Relaxed structures from a DFT study of the gas-phase protolysis Cu(acac)2 + HCOOH → Cu(HCOO)(acac) + Hacac; Hacac: acetylacetone (enol), acac: acetylacetonate

They can include metastable forms and fragments. Learned potentials proposed many of the starting structures.

A free molecule (6 C, 1 Cu, 8 H and 4 O atoms, doublet), relaxed in ωB97X-D3(BJ):
19
pbc="F F F"
Cu -0.626 0.865 1.409
C -0.959 -2.709 -0.725
H -2.047 -2.674 -0.887
H -0.778 -3.391 0.12
H -0.464 -3.097 -1.625
C -0.477 -1.33 -0.35
O -1.022 -0.837 0.692
C 0.503 -0.694 -1.132
H 0.889 -1.228 -2
C 1.015 0.586 -0.863
C 2.067 1.179 -1.767
H 2.96 1.413 -1.168
H 2.34 0.508 -2.591
H 1.69 2.13 -2.174
O 0.665 1.33 0.111
O -0.572 2.54 2.537
C -1.453 2.008 3.27
H -1.846 2.549 4.152
O -1.884 0.853 2.99

The reactants' complex (11 C, 1 Cu, 16 H and 6 O atoms, doublet), relaxed in ωB97X-D3(BJ):
34
pbc="F F F"
Cu -0.325 -0.053 -0.297
C -3.888 2.054 0.613
H -4.117 3.105 0.831
H -4.448 1.729 -0.277
H -4.218 1.424 1.453
C -2.415 1.813 0.379
O -2.102 0.628 0.079
C -1.509 2.893 0.516
H -1.914 3.868 0.788
C -0.13 2.78 0.351
C 0.762 3.977 0.574
H 1.479 3.745 1.377
H 1.344 4.166 -0.341
H 0.196 4.878 0.843
O 0.485 1.705 0.012
C -1.274 -4.11 -0.872
H -0.68 -4.995 -1.136
H -1.717 -4.249 0.126
H -2.104 -3.996 -1.585
C -0.456 -2.84 -0.866
O -1.104 -1.787 -0.588
C 0.919 -2.901 -1.167
H 1.352 -3.876 -1.391
C 1.751 -1.774 -1.244
C 3.199 -1.937 -1.643
H 3.836 -1.514 -0.851
H 3.474 -2.986 -1.818
H 3.385 -1.352 -2.557
O 1.393 -0.576 -1.008
O 0.613 -0.666 1.902
C 1.715 -0.268 2.211
H 2.299 -0.712 3.042
O 2.38 0.719 1.636
H 1.82 1.108 0.909
